Relaxed structures: Fm-3m Au(111) on R3m KBrO3(11-20)

15 cells of Au(111) on 4 of KBrO3(11-20), with [10-1] along [1-10-1]; the film is strained by +0.7% and −1.6% in the plane and +0.7% along its normal. The learned potential PET-MAD placed the film on the substrate, for up to three pairs of terminations. DFT then relaxed up to 6 Å on each side of the interface, with the rest of the substrate held and the rest of the film rigid, and the same atoms of each slab alone.

The interface (Au75Br28K28O84), relaxed in r2SCAN+rVV10:
215
Lattice="8.6473 0 0 1.174 12.5828 0 0 0 46.08" pbc="T T F"
O 2.73 4.865 7.111
O 7.054 4.865 7.111
O 3.317 11.157 7.111
O 7.641 11.157 7.111
Br 2.545 3.468 7.989
Br 6.869 3.468 7.989
Br 3.132 9.759 7.989
Br 7.456 9.759 7.989
O 4.062 2.798 8.111
O 8.386 2.798 8.111
O 4.649 9.089 8.111
O 8.973 9.089 8.111
K 4.837 6.282 8.29
K 9.161 6.282 8.29
K 5.424 12.574 8.29
K 9.748 12.574 8.29
O 2.23 4.045 9.52
O 6.553 4.045 9.52
O 2.817 10.336 9.52
O 7.14 10.336 9.52
O 1.993 1.011 9.825
O 6.317 1.011 9.825
O 2.58 7.302 9.825
O 6.904 7.302 9.825
K 4.503 3.009 11.092
K 8.827 3.009 11.092
O 4.341 5.88 11.135
O 8.665 5.88 11.135
Br 2.72 6.272 11.13
Br 7.043 6.272 11.13
K 5.09 9.3 11.092
K 9.414 9.3 11.092
O 4.928 12.171 11.135
O 9.252 12.171 11.135
Br 3.307 12.563 11.13
Br 7.63 12.563 11.13
O 1.963 0.98 12.453
O 6.287 0.98 12.453
O 2.55 7.272 12.453
O 6.874 7.272 12.453
O 2.257 4.126 12.774
O 6.581 4.126 12.774
O 2.844 10.417 12.774
O 7.168 10.417 12.774
O 4.053 2.724 14.089
O 8.377 2.724 14.089
Br 2.423 3.104 14.089
Br 6.747 3.104 14.089
K 4.798 6.147 14.089
K 9.122 6.147 14.089
O 4.64 9.015 14.089
O 8.964 9.015 14.089
Br 3.01 9.396 14.089
Br 7.334 9.396 14.089
K 5.385 12.439 14.089
K 9.709 12.439 14.089
O 2.257 4.126 15.405
O 6.581 4.126 15.405
O 2.844 10.417 15.405
O 7.168 10.417 15.405
O 1.963 0.98 15.725
O 6.287 0.98 15.725
O 2.55 7.272 15.725
O 6.874 7.272 15.725
K 4.505 3.002 17.041
K 8.828 3.002 17.041
O 4.347 5.87 17.041
O 8.67 5.87 17.041
Br 2.717 6.25 17.041
Br 7.04 6.25 17.041
K 5.092 9.293 17.041
K 9.415 9.293 17.041
O 4.934 12.161 17.041
O 9.257 12.161 17.041
Br 3.304 12.541 17.041
Br 7.627 12.541 17.041
O 1.963 0.98 18.357
O 6.287 0.98 18.357
O 2.55 7.272 18.357
O 6.874 7.272 18.357
O 2.257 4.126 18.677
O 6.581 4.126 18.677
O 2.844 10.417 18.677
O 7.168 10.417 18.677
O 4.053 2.724 19.993
O 8.377 2.724 19.993
Br 2.423 3.104 19.993
Br 6.747 3.104 19.993
K 4.798 6.147 19.993
K 9.122 6.147 19.993
O 4.64 9.015 19.993
O 8.964 9.015 19.993
Br 3.01 9.396 19.993
Br 7.334 9.396 19.993
K 5.385 12.439 19.993
K 9.709 12.439 19.993
O 2.257 4.126 21.308
O 6.581 4.126 21.308
O 2.844 10.417 21.308
O 7.168 10.417 21.308
O 1.963 0.98 21.629
O 6.287 0.98 21.629
O 2.55 7.272 21.629
O 6.874 7.272 21.629
K 4.484 2.976 22.925
K 8.796 2.952 22.918
O 8.665 5.882 22.941
Br 2.71 6.261 22.947
Br 7.044 6.261 22.946
K 5.064 9.264 22.898
K 9.393 9.266 22.907
O 9.243 12.164 22.944
Br 7.621 12.547 22.944
Br 3.291 12.552 22.949
O 4.334 5.884 22.959
O 4.916 12.184 22.967
O 1.94 0.974 24.268
O 6.298 0.967 24.268
O 2.55 7.28 24.257
O 6.896 7.276 24.261
O 6.598 3.947 24.416
O 2.18 3.989 24.407
O 2.802 10.284 24.417
O 7.144 10.274 24.39
K 4.19 0.051 25.831
O 4.086 2.881 25.824
K 4.806 6.313 25.822
K 9.145 6.369 25.84
O 4.684 9.064 25.782
O 8.397 2.794 25.948
Br 2.524 3.436 25.935
O 8.998 9.17 25.871
Br 3.135 9.647 25.913
Br 7.405 9.639 25.9
K 9.683 12.53 25.855
Br 6.865 3.429 25.97
O 2.631 4.869 26.788
O 7.004 4.899 26.765
O 3.279 11.033 26.838
O 7.384 11.017 26.85
Au 1.342 0.239 29.335
Au 4.229 0.24 29.349
Au 7.119 0.251 29.332
Au 2.746 2.718 29.333
Au 5.62 2.719 29.315
Au 8.52 2.73 29.304
Au 4.134 5.25 29.349
Au 7.013 5.249 29.319
Au 1.246 5.257 29.347
Au 2.634 7.766 29.289
Au 5.517 7.765 29.288
Au 8.405 7.77 29.293
Au 4.03 10.278 29.333
Au 6.907 10.283 29.337
Au 1.141 10.279 29.352
Au 2.77 1.052 31.732
Au 5.66 1.056 31.728
Au 8.537 1.06 31.725
Au 1.279 3.575 31.705
Au 4.164 3.573 31.711
Au 7.046 3.574 31.695
Au 2.671 6.095 31.718
Au 5.558 6.094 31.704
Au 8.425 6.091 31.703
Au 1.175 8.598 31.71
Au 4.055 8.604 31.698
Au 6.942 8.609 31.695
Au 2.563 11.122 31.709
Au 5.444 11.119 31.701
Au 8.326 11.127 31.708
Au 1.295 1.87 34.061
Au 4.177 1.87 34.061
Au 7.06 1.87 34.061
Au 2.683 4.387 34.061
Au 5.565 4.387 34.061
Au 8.447 4.387 34.061
Au 1.188 6.904 34.061
Au 4.07 6.904 34.061
Au 6.953 6.904 34.061
Au 2.576 9.42 34.061
Au 5.458 9.42 34.061
Au 8.341 9.42 34.061
Au 3.964 11.937 34.061
Au 6.846 11.937 34.061
Au 9.728 11.937 34.061
Au 1.335 0.199 36.45
Au 4.218 0.199 36.45
Au 7.1 0.199 36.45
Au 2.723 2.716 36.45
Au 5.605 2.716 36.45
Au 8.488 2.716 36.45
Au 1.228 5.232 36.45
Au 4.111 5.232 36.45
Au 6.993 5.232 36.45
Au 2.616 7.749 36.45
Au 5.499 7.749 36.45
Au 8.381 7.749 36.45
Au 1.121 10.265 36.45
Au 4.004 10.265 36.45
Au 6.886 10.265 36.45
Au 2.761 1.038 38.897
Au 5.643 1.038 38.897
Au 8.526 1.038 38.897
Au 1.266 3.555 38.897
Au 4.149 3.555 38.897
Au 7.031 3.555 38.897
Au 2.654 6.071 38.897
Au 5.536 6.071 38.897
Au 8.419 6.071 38.897
Au 1.159 8.588 38.897
Au 4.042 8.588 38.897
Au 6.924 8.588 38.897
Au 2.547 11.104 38.897
Au 5.43 11.104 38.897
Au 8.312 11.104 38.897

The strained slab of Fm-3m Au(111) alone (Au75), relaxed in r2SCAN+rVV10:
75
Lattice="8.6473 0 0 1.174 12.5828 0 0 0 23.04" pbc="T T F"
Au 1.367 0.238 6.791
Au 4.249 0.238 6.792
Au 7.132 0.239 6.791
Au 2.755 2.754 6.791
Au 5.637 2.755 6.791
Au 8.52 2.755 6.791
Au 1.26 5.271 6.791
Au 4.143 5.271 6.791
Au 7.025 5.271 6.791
Au 2.648 7.787 6.791
Au 5.531 7.788 6.791
Au 8.413 7.788 6.791
Au 1.154 10.304 6.791
Au 4.036 10.304 6.791
Au 6.919 10.305 6.792
Au 2.8 1.084 9.177
Au 5.682 1.084 9.177
Au 8.565 1.084 9.177
Au 1.305 3.601 9.176
Au 4.188 3.6 9.177
Au 7.07 3.6 9.176
Au 2.693 6.117 9.177
Au 5.576 6.117 9.176
Au 8.458 6.117 9.176
Au 1.199 8.633 9.176
Au 4.082 8.633 9.176
Au 6.964 8.633 9.176
Au 2.587 11.15 9.176
Au 5.469 11.15 9.177
Au 8.352 11.15 9.176
Au 1.338 1.913 11.526
Au 4.221 1.913 11.526
Au 7.103 1.913 11.526
Au 2.726 4.43 11.526
Au 5.608 4.43 11.526
Au 8.491 4.43 11.526
Au 1.231 6.946 11.526
Au 4.114 6.946 11.526
Au 6.996 6.946 11.526
Au 2.619 9.463 11.526
Au 5.502 9.463 11.526
Au 8.384 9.463 11.526
Au 1.124 11.979 11.526
Au 4.007 11.979 11.526
Au 6.889 11.979 11.526
Au 1.378 0.242 13.915
Au 4.261 0.242 13.915
Au 7.143 0.242 13.915
Au 2.766 2.758 13.915
Au 5.649 2.758 13.915
Au 8.531 2.758 13.915
Au 1.272 5.275 13.915
Au 4.154 5.275 13.915
Au 7.036 5.275 13.915
Au 2.659 7.792 13.915
Au 5.542 7.792 13.915
Au 8.424 7.792 13.915
Au 1.165 10.308 13.915
Au 4.047 10.308 13.915
Au 6.93 10.308 13.915
Au 2.804 1.081 16.362
Au 5.687 1.081 16.362
Au 8.569 1.081 16.362
Au 1.31 3.597 16.362
Au 4.192 3.597 16.362
Au 7.074 3.597 16.362
Au 2.697 6.114 16.362
Au 5.58 6.114 16.362
Au 8.462 6.114 16.362
Au 1.203 8.631 16.362
Au 4.085 8.631 16.362
Au 6.967 8.631 16.362
Au 2.59 11.147 16.362
Au 5.473 11.147 16.362
Au 8.355 11.147 16.362
